Relaxed structures from a DFT study of the reaction P-O + H2O → P-OH + H-O of one molecule with one P-O bond in phosphosilicate glass with one P to eight Si (modelled as Si32P4O74)

They can include metastable forms, forms that only their symmetry keeps from distorting, and reference structures, such as a clean host or a free molecule. Many lattices were held, and may come from another functional. Learned potentials proposed many of the starting structures, and made any amorphous part.

A cell of the film with the gas or its products, at a minimum along the reaction's path (2 H, 75 O, 4 P and 32 Si atoms), relaxed in r2SCAN+rVV10:
113
Lattice="12.0731 -0.0934 -0.0073 -0.094 11.4388 0.0469 -0.0072 0.0464 11.8446" pbc="T T T"
O 2.982 1.039 0.086
O 3.475 7.399 0.059
O 0.328 0.674 0.168
Si 4.082 5.922 0.221
O 5.515 1.679 0.279
O 1.324 3.088 0.345
Si 8.502 10.198 0.41
O 9.868 11.04 0.365
Si 7.082 1.411 0.459
O 7.691 4.896 0.49
O 7.259 11.232 0.56
Si 1.574 1.525 0.676
O 10.489 5.751 0.707
O 9.922 2.72 0.812
Si 1.482 4.62 0.764
H 9.559 5.477 0.801
P 6.954 6.119 0.795
O 3.993 9.884 0.75
O 3.046 4.982 1.015
H 10.549 6.671 1
O 5.445 5.954 1.142
O 8.558 9.251 1.73
O 7.57 2.172 1.817
O 7.578 6.83 2.053
O 6.003 8.838 2.054
Si 9.088 2.609 2.206
O 0.697 4.818 2.186
Si 4.616 9.625 2.194
O 1.587 1.282 2.265
O 0.579 7.388 2.317
Si 7.46 8.396 2.541
O 9.31 3.986 3.049
P 0.493 6.12 3.028
O 4.872 11.046 2.956
O 3.63 8.714 3.116
O 9.577 1.434 3.195
Si 1.091 0.385 3.487
O 1.769 10.428 3.621
O 11.507 11.342 3.556
O 11.189 5.803 3.738
O 1.596 5.917 4.14
O 7.655 8.549 4.135
Si 10.236 0.392 4.213
Si 10.256 4.554 4.229
Si 2.775 9.405 4.316
O 9.143 10.616 4.585
Si 5.022 11.171 4.568
O 1.481 1.318 4.743
O 11.276 3.428 4.808
O 4.771 1.274 4.946
O 6.52 10.792 4.999
Si 7.839 9.849 5.118
O 1.986 8.312 5.205
O 3.872 10.223 5.223
Si 2.333 6.734 5.33
O 3.966 6.654 5.314
O 9.336 5.057 5.467
O 10.582 1.066 5.651
Si 11.154 2.494 6.14
O 5.056 3.374 6.161
Si 1.652 1.418 6.316
P 4.64 1.889 6.382
O 6.052 5.707 6.607
Si 4.943 6.872 6.603
O 3.112 2.014 6.67
O 1.809 6.055 6.705
O 5.743 8.255 6.673
O 7.985 9.44 6.686
O 0.509 2.391 6.887
O 7.59 3.628 6.881
Si 9.036 4.35 6.902
O 1.428 11.319 6.93
Si 6.112 4.187 7.125
O 10.146 3.203 7.171
O 5.39 1.202 7.425
Si 6.793 8.967 7.691
O 3.99 6.833 7.918
O 9.083 5.418 8.096
Si 2.605 6.008 8.123
O 3.42 10.515 8.098
O 6.038 10.184 8.427
P 1.936 10.919 8.356
O 3.03 4.509 8.566
O 5.654 4.099 8.664
O 1.174 9.586 8.675
O 7.319 7.99 8.877
Si 4.654 10.45 9.19
O 1.855 0.538 9.307
O 1.728 6.698 9.26
O 11.357 5.589 9.394
Si 4.294 4.163 9.54
Si 9.761 5.427 9.572
O 4.788 0.278 10.106
O 4.284 9.155 10.11
Si 0.43 6.471 10.199
Si 0.566 9.406 10.217
O 3.992 2.782 10.256
O 9.506 4.01 10.286
O 9.143 6.75 10.277
O 11.471 10.413 10.3
O 10.476 1.516 10.41
Si 7.961 7.831 10.352
O 11.962 7.876 10.47
O 4.461 5.352 10.629
O 8.372 9.284 10.938
Si 4.293 1.445 11.091
O 7.953 2.035 11.062
Si 9.468 2.621 11.083
Si 11.103 0.222 11.169
O 1.853 9.488 11.198
Si 3.373 8.987 11.436
O 0.933 5.648 11.474
O 6.895 7.227 11.47

A cell of the film after the reaction (2 H, 75 O, 4 P and 32 Si atoms), relaxed in r2SCAN+rVV10:
113
Lattice="12.0731 -0.0934 -0.0073 -0.094 11.4388 0.0469 -0.0072 0.0464 11.8446" pbc="T T T"
O 3.434 7.359 0.033
O 0.431 0.554 0.142
O 3.041 1.158 0.155
O 5.606 1.736 0.239
Si 4.051 5.873 0.184
O 1.126 3.038 0.317
Si 7.17 1.434 0.406
Si 8.572 10.234 0.387
O 9.925 11.1 0.385
O 7.308 11.246 0.449
Si 1.572 1.526 0.682
Si 1.295 4.589 0.659
O 2.853 4.925 0.714
O 10.024 2.768 0.805
O 7.651 4.77 0.825
O 9.721 6.172 0.819
O 3.993 9.831 0.78
P 8.154 6.141 0.926
H 5.94 5.195 1.186
H 10.208 6.938 1.168
O 5.218 5.852 1.276
O 8.58 9.298 1.719
O 7.678 2.107 1.799
O 6.051 8.744 2.015
O 0.638 4.844 2.149
Si 9.175 2.606 2.186
Si 4.672 9.543 2.198
O 1.548 1.311 2.276
O 7.845 6.85 2.286
O 0.547 7.404 2.28
Si 7.514 8.428 2.579
O 9.376 3.975 3.044
P 0.497 6.143 3.01
O 4.973 10.957 2.969
O 3.678 8.662 3.14
O 9.708 1.44 3.165
Si 1.117 0.366 3.489
O 1.86 10.444 3.574
O 11.55 11.254 3.593
O 11.196 5.837 3.734
O 1.609 5.945 4.112
Si 10.293 0.386 4.215
Si 10.297 4.563 4.226
O 7.632 8.654 4.17
Si 2.815 9.395 4.307
O 9.148 10.668 4.629
Si 5.049 11.158 4.578
O 1.486 1.296 4.755
O 11.338 3.468 4.824
O 4.733 1.263 4.904
O 6.537 10.868 5.1
O 1.979 8.327 5.188
Si 7.847 9.915 5.186
O 3.905 10.199 5.231
O 3.978 6.691 5.324
Si 2.344 6.753 5.327
O 9.348 5.054 5.441
O 10.652 1.079 5.637
Si 11.198 2.509 6.136
O 5.032 3.374 6.112
Si 1.664 1.414 6.325
P 4.643 1.882 6.344
O 6.059 5.693 6.572
Si 4.972 6.879 6.606
O 3.125 1.996 6.678
O 1.828 6.081 6.714
O 5.801 8.243 6.726
O 8.01 9.47 6.747
O 7.571 3.571 6.753
Si 9.007 4.295 6.833
O 0.541 2.409 6.901
O 1.437 11.324 6.955
O 10.141 3.182 7.145
Si 6.114 4.163 7.063
O 5.429 1.205 7.367
Si 6.827 8.969 7.758
O 4.019 6.842 7.921
O 8.997 5.336 8.049
Si 2.658 5.981 8.115
O 3.452 10.548 8.113
P 1.962 10.924 8.374
O 3.118 4.478 8.495
O 6.054 10.18 8.486
O 5.723 4.067 8.619
O 1.221 9.576 8.676
O 7.353 8.003 8.966
O 11.437 5.58 9.106
Si 4.66 10.448 9.233
O 1.862 0.526 9.34
O 1.825 6.582 9.342
Si 9.854 5.421 9.41
Si 4.368 4.166 9.507
O 9.405 6.838 10.045
Si 0.407 6.429 10.089
O 4.259 9.152 10.128
O 4.787 0.274 10.153
O 4.041 2.788 10.222
Si 0.576 9.389 10.199
O 9.651 4.093 10.308
Si 8.198 7.855 10.342
O 11.462 10.382 10.28
O 10.588 1.551 10.42
O 11.978 7.844 10.357
O 4.538 5.362 10.58
O 8.552 9.334 10.897
O 8.061 2.102 11.04
Si 4.34 1.487 11.107
Si 9.584 2.674 11.076
Si 11.168 0.216 11.158
O 1.831 9.461 11.22
O 0.523 5.574 11.446
Si 3.354 8.951 11.456
O 7.507 7.13 11.667

A cell of the film with the gas or its products, at a minimum along the reaction's path (2 H, 75 O, 4 P and 32 Si atoms), relaxed in r2SCAN+rVV10:
113
Lattice="11.4814 -0.0971 -0.2241 -0.0976 11.6864 0.1578 -0.2229 0.1594 11.5289" pbc="T T T"
Si 5.227 1.093 0.02
O 10.293 3.188 0.05
Si 3.494 8.153 0.076
O 8.964 8.296 0.079
O 7.777 3.682 0.342
Si 11.327 2.05 0.485
O 10.625 0.572 0.646
Si 9.254 4.323 0.557
O 8.422 10.866 0.819
O 2.359 0.146 0.926
O 4.292 6.957 0.877
P 5.863 7.009 0.953
O 3.108 9.302 1.113
O 1.184 4.932 1.205
O 0.299 8.359 1.219
O 6.385 8.354 1.166
O 5.431 1.158 1.615
P 9.536 11.457 1.764
Si 2.655 10.561 1.994
O 0.466 2.643 2.144
O 9.463 4.745 2.08
O 6.275 6.019 2.07
O 10.313 10.17 2.163
P 1.334 3.962 2.277
O 2.773 3.362 2.42
Si 0.09 9.242 2.539
O 9.119 0.584 2.692
O 1.37 10.159 2.866
Si 4.979 0.474 3.011
O 5.291 3.818 2.971
O 3.85 10.947 2.976
Si 6.121 5.12 3.432
Si 3.932 3.168 3.552
O 0.928 4.505 3.693
Si 9.175 4.844 3.662
O -0.109 8.166 3.674
O 4.208 1.622 3.873
O 7.587 4.715 3.936
O 6.126 11.528 3.935
O 9.673 6.246 4.237
O 10.035 3.663 4.367
O 5.271 5.844 4.622
Si 10.571 7.491 4.712
O 0.728 2.188 4.888
Si 0.142 3.697 4.885
O 3.458 3.986 4.856
O 2.76 6.577 5.189
O 9.697 8.684 5.268
Si 6.846 11.367 5.346
O 7.793 1.016 5.446
Si 3.9 5.447 5.425
O 7.634 9.991 5.473
O 10.338 0.943 6.005
O 0.22 7.069 5.978
O 1.988 8.981 5.96
O 0.991 11.48 6.122
Si 0.441 1.242 6.178
Si 1.78 7.389 6.213
O 0.448 4.35 6.336
Si 8.563 9.011 6.417
Si 8.89 1.344 6.556
O 5.713 11.445 6.552
O 8.1 7.421 6.666
Si 1.916 10.35 6.775
O 3.368 11.104 6.837
O 8.8 2.902 6.92
O 4.031 5.225 7.023
O 4.849 9.074 7.05
P 4.726 10.532 7.292
O 0.979 2.085 7.482
H 6.284 9.006 7.516
O 9.593 9.745 7.484
O 2.174 6.929 7.727
Si 0.67 3.662 7.807
O 7.191 9.383 7.801
O 8.661 0.451 7.902
O 8.676 5.23 7.988
Si 7.875 6.612 8.03
Si 2.988 5.614 8.223
Si 9.164 3.728 8.252
O 1.515 10.019 8.298
O 6.313 6.418 8.448
O 10.782 3.688 8.467
O 1.926 4.406 8.515
Si 9.548 10.947 8.551
H 7.402 9.053 8.691
O 11.045 11.551 8.74
O 4.888 10.901 8.799
O 8.458 7.497 9.257
O 8.303 3.086 9.472
O 3.931 5.915 9.516
Si 0.905 10.922 9.484
Si 5.532 5.779 9.713
O 2.088 0.332 9.797
O 5.929 4.225 9.822
O 9.127 10.431 10.006
O 10.847 7.498 10.203
Si 5.15 10.244 10.281
O 4.214 8.937 10.438
O 6.7 9.86 10.442
Si 7.029 3.233 10.463
Si 9.301 7.292 10.611
O 6.276 1.835 10.75
O 0.572 9.956 10.717
O 1.925 7.703 10.98
Si 2.179 1.236 11.135
O 3.612 2.003 11.124
O 6.049 6.499 11.113
O 0.856 2.176 11.196
O 9.123 5.804 11.172
Si 0.494 8.418 11.207
Si 8.145 9.901 11.161
O 4.738 11.372 11.336

A cell of the film with the gas or its products, at a minimum along the reaction's path (2 H, 75 O, 4 P and 32 Si atoms), relaxed in r2SCAN+rVV10:
113
Lattice="11.4814 -0.0971 -0.2241 -0.0976 11.6864 0.1578 -0.2229 0.1594 11.5289" pbc="T T T"
O 10.469 3.548 -0.132
O 8.964 8.504 0.071
Si 3.444 8.126 0.205
Si 11.316 2.298 0.422
O 7.886 3.549 0.352
Si 9.253 4.411 0.516
O 10.274 1.058 0.628
O 2.28 0.058 0.999
O 4.31 6.948 0.982
P 5.874 7.044 0.951
O 8.393 11.002 1.042
O 6.381 8.407 1.055
O 1.534 4.986 1.278
O 3.08 9.233 1.294
O 0.305 8.346 1.35
O 5.542 0.952 1.505
P 9.71 -0.03 1.624
O 10.685 10.537 1.653
O 9.569 4.759 2.045
O 0.426 2.817 2.115
O 6.405 6.132 2.096
Si 2.657 10.532 2.121
P 1.484 3.971 2.315
O 2.801 3.135 2.495
Si 0.051 9.413 2.524
O 5.316 3.913 2.811
Si 5.13 0.401 2.959
O 9.414 0.46 2.96
O 1.418 10.079 3.059
O 3.867 10.981 3.061
Si 6.219 5.126 3.373
Si 4.079 3.135 3.506
O 10.744 8.605 3.478
Si 9.244 4.891 3.614
O 1.099 4.526 3.732
O 4.539 1.639 3.841
O 7.67 4.629 3.843
O 6.277 11.398 3.864
O 9.584 6.369 4.163
O 10.157 3.793 4.367
O 5.468 5.78 4.66
Si 10.573 7.537 4.663
O 3.625 3.96 4.815
O 0.78 2.215 4.913
Si 0.253 3.747 4.899
O 3.029 6.624 5.09
Si 6.994 11.27 5.28
Si 4.061 5.416 5.402
O 0.473 6.974 5.375
O 7.856 9.908 5.395
O 7.859 0.945 5.469
O 9.973 8.372 5.9
O 1.97 8.979 5.896
O 10.368 1.002 6.018
Si 1.909 7.366 6.003
O 1.032 11.498 6.145
Si 0.477 1.261 6.197
O 0.532 4.382 6.362
Si 8.595 8.956 6.474
O 5.893 11.229 6.502
Si 8.923 1.421 6.561
O 3.486 11.037 6.591
Si 1.999 10.353 6.714
O 8.759 2.997 6.837
O 7.684 7.656 6.855
O 4.848 8.944 6.93
O 4.051 5.182 7.005
P 4.78 10.41 7.171
O 0.998 2.091 7.515
O 2.119 6.857 7.543
Si 0.682 3.668 7.829
O 8.866 5.403 7.805
O 8.933 9.806 7.801
O 8.751 0.671 7.999
Si 7.839 6.609 8.078
Si 9.145 3.845 8.161
Si 2.976 5.611 8.163
H 5.499 8.499 8.168
O 1.719 10.027 8.268
O 10.752 3.68 8.424
O 6.407 6.024 8.513
O 11.056 11.275 8.536
O 1.927 4.419 8.551
O 4.828 10.806 8.663
Si 9.459 11.057 8.682
O 5.871 8.565 9.127
H 6.844 8.578 9.129
O 8.387 7.542 9.289
O 8.175 3.339 9.369
O 3.912 5.97 9.448
Si 0.926 10.798 9.447
Si 5.47 5.687 9.787
O 1.951 0.292 9.858
O 5.718 4.13 10.1
Si 5.193 10.042 10.127
O 9.231 10.81 10.243
O 10.77 7.419 10.361
Si 6.986 3.202 10.487
O 4.032 8.954 10.537
O 6.775 10.221 10.523
O 6.317 1.745 10.686
Si 9.189 7.405 10.682
O 0.562 9.808 10.655
O 6 6.482 11.13
O 4.652 11.274 11.114
Si 2.151 1.156 11.206
O 3.604 1.884 11.175
O 1.88 7.601 11.159
O 0.875 2.178 11.251
O 8.828 5.965 11.279
Si 0.459 8.337 11.318
Si 8.165 10.156 11.27
Si 5.025 1.085 11.433

A cell of the film with the gas or its products, at a minimum along the reaction's path (2 H, 75 O, 4 P and 32 Si atoms), relaxed in r2SCAN+rVV10:
113
Lattice="11.4814 -0.0971 -0.2241 -0.0976 11.6864 0.1578 -0.2229 0.1594 11.5289" pbc="T T T"
O 10.464 3.442 -0.141
O 8.947 8.256 -0.058
Si 5.183 1.009 0.031
O 7.864 3.353 0.256
O 5.091 11.066 0.309
Si 11.314 2.181 0.369
Si 9.189 4.27 0.424
Si 3.467 8.059 0.419
O 10.279 0.918 0.526
O 8.416 10.799 0.892
O 2.199 0.065 1
O 1.744 4.746 1.225
P 5.872 7.003 1.184
O 6.444 8.349 1.189
O 4.306 6.979 1.337
O 3.066 9.297 1.33
O 0.406 8.234 1.491
O 10.715 10.393 1.542
O 5.347 1.439 1.575
P 9.614 11.487 1.652
O 9.454 4.687 1.943
O 0.523 2.635 2.043
Si 2.671 10.612 2.161
P 1.604 3.769 2.29
O 6.438 6.161 2.352
O 2.895 2.937 2.618
Si 0.108 9.386 2.576
O 9.406 0.281 2.831
Si 5.22 0.535 2.93
O 5.369 3.927 2.979
O 3.917 11.148 2.993
O 1.443 10.133 3.108
O 6.562 11.555 3.369
Si 9.339 4.8 3.541
Si 6.3 5.093 3.586
O 10.783 8.66 3.567
Si 4.162 3.078 3.651
O 1.141 4.376 3.663
O 4.72 1.624 4.048
O 7.791 4.65 3.966
O 9.94 6.214 4.016
O 10.198 3.61 4.214
Si 10.717 7.471 4.652
Si 0.279 3.627 4.838
Si 7.019 10.948 4.81
O 3.625 3.929 4.916
O 5.594 5.642 4.942
O 0.794 2.1 4.967
O 8.045 9.68 5.004
O 3.214 6.623 5.219
O 5.582 10.394 5.286
O 0.7 7.146 5.377
O 7.755 0.533 5.457
Si 4.123 5.331 5.574
O 9.933 8.051 5.918
O 10.338 0.781 5.954
O 2.385 9.053 6.008
H 5.562 9.759 6.037
Si 2.113 7.449 6.079
Si 0.442 1.177 6.266
O 0.498 4.374 6.259
Si 8.554 8.803 6.271
O 1.189 11.494 6.338
Si 8.848 1.18 6.424
O 8.658 2.771 6.665
O 7.535 7.619 6.742
Si 2.186 10.366 6.921
O 3.596 11.169 7.141
O 4.017 5.074 7.17
O 5.828 0.475 7.537
O 8.882 9.757 7.522
O 0.763 2.125 7.574
O 8.27 5.193 7.617
O 2.2 6.896 7.618
O 5.527 9.56 7.68
Si 0.505 3.735 7.771
H 6.746 0.436 7.877
O 8.671 0.539 7.936
P 4.893 10.869 7.94
Si 8.892 3.738 7.955
Si 7.675 6.649 8.029
O 10.51 3.852 8.222
Si 2.909 5.575 8.273
O 1.651 9.812 8.342
Si 9.376 10.882 8.542
O 10.979 11.101 8.511
O 1.73 4.471 8.553
O 6.252 6.485 8.781
O 8.722 7.359 9.048
O 8.091 3.102 9.23
O 4.462 10.952 9.428
Si 0.796 10.576 9.477
O 3.805 5.875 9.606
Si 5.396 5.737 9.922
O 5.791 4.178 9.975
O 1.726 11.752 10.044
O 9.078 10.554 10.068
Si 6.936 3.111 10.375
O 6.669 9.873 10.46
O 6.174 1.696 10.615
O 10.854 7.087 10.585
Si 9.243 7.172 10.557
O 0.393 9.583 10.671
Si 5.104 10.119 10.689
O 4.23 8.769 10.786
O 3.527 1.708 10.998
Si 2.055 1.044 11.135
O 0.822 2.103 11.115
O 8.694 5.752 11.079
Si 8.115 9.889 11.166
O 1.951 7.543 11.286
O 5.847 6.339 11.394
Si 0.47 8.163 11.446

A cell of the film after the reaction (2 H, 75 O, 4 P and 32 Si atoms), relaxed in r2SCAN+rVV10:
113
Lattice="11.4814 -0.0971 -0.2241 -0.0976 11.6864 0.1578 -0.2229 0.1594 11.5289" pbc="T T T"
O 10.453 3.425 -0.132
Si 5.176 1.034 0.026
O 8.926 8.244 -0.042
O 7.852 3.37 0.269
O 5.078 11.09 0.282
Si 11.296 2.159 0.373
Si 9.188 4.272 0.427
Si 3.472 8.087 0.383
O 10.256 0.904 0.554
O 8.406 10.777 0.92
O 2.209 0.08 1.015
O 1.754 4.714 1.226
P 5.871 7.02 1.163
O 6.442 8.366 1.192
O 4.304 6.998 1.294
O 3.071 9.311 1.313
O 0.419 8.217 1.512
O 5.353 1.442 1.576
O 10.717 10.378 1.557
P 9.607 11.463 1.676
O 9.463 4.706 1.942
O 0.516 2.612 2.041
Si 2.685 10.617 2.16
P 1.6 3.74 2.291
O 6.419 6.161 2.33
O 2.884 2.898 2.627
Si 0.123 9.379 2.59
O 9.405 0.243 2.862
Si 5.235 0.538 2.928
O 5.339 3.93 2.958
O 3.943 11.139 2.988
O 1.46 10.133 3.109
O 6.593 11.589 3.384
Si 9.316 4.813 3.54
Si 4.155 3.066 3.648
Si 6.277 5.092 3.561
O 10.804 8.658 3.587
O 1.137 4.348 3.662
O 7.763 4.628 3.935
O 9.858 6.245 4.033
O 4.739 1.621 4.055
O 10.187 3.636 4.221
Si 10.692 7.467 4.665
Si 0.267 3.609 4.835
Si 7.033 10.95 4.812
O 3.623 3.909 4.919
O 5.575 5.642 4.921
O 0.755 2.07 4.957
O 8.077 9.714 5.017
O 3.184 6.597 5.216
O 5.587 10.408 5.274
O 0.656 7.064 5.374
O 7.647 0.532 5.587
Si 4.112 5.318 5.568
O 10.27 0.777 5.908
O 9.953 8.088 5.943
O 2.29 9.004 6.004
H 5.549 9.779 6.036
Si 2.063 7.395 6.077
Si 0.381 1.143 6.249
O 0.512 4.343 6.256
Si 8.574 8.84 6.299
O 1.095 11.439 6.334
Si 8.824 1.19 6.494
H 6.211 0.621 6.658
O 8.623 2.788 6.674
O 7.547 7.656 6.747
Si 2.101 10.315 6.919
O 3.505 11.118 7.116
O 4.018 5.062 7.165
O 5.718 0.549 7.502
O 8.877 9.809 7.541
O 0.712 2.086 7.561
O 8.281 5.219 7.609
O 2.164 6.847 7.615
O 5.496 9.61 7.641
Si 0.499 3.702 7.766
P 4.84 10.911 7.892
O 8.766 0.606 8.012
Si 8.887 3.758 7.959
Si 7.677 6.67 8.025
O 10.508 3.854 8.212
Si 2.901 5.542 8.27
O 1.615 9.771 8.362
O 1.741 4.415 8.549
O 10.993 11.101 8.545
Si 9.387 10.911 8.586
O 6.244 6.496 8.756
O 8.715 7.376 9.055
O 8.097 3.145 9.247
O 4.483 11.033 9.391
Si 0.802 10.569 9.505
O 3.799 5.873 9.595
Si 5.394 5.752 9.905
O 5.788 4.196 9.973
O 9.093 10.539 10.103
O 1.76 11.733 10.056
Si 6.933 3.131 10.379
O 6.665 9.882 10.456
O 6.166 1.723 10.621
O 10.85 7.104 10.591
Si 9.238 7.177 10.563
Si 5.103 10.164 10.643
O 4.216 8.819 10.742
O 0.394 9.603 10.719
O 3.514 1.738 11.01
Si 2.055 1.044 11.14
O 0.794 2.071 11.109
O 8.704 5.747 11.068
Si 8.101 9.882 11.18
O 1.952 7.556 11.27
O 5.858 6.374 11.365
Si 0.47 8.168 11.462
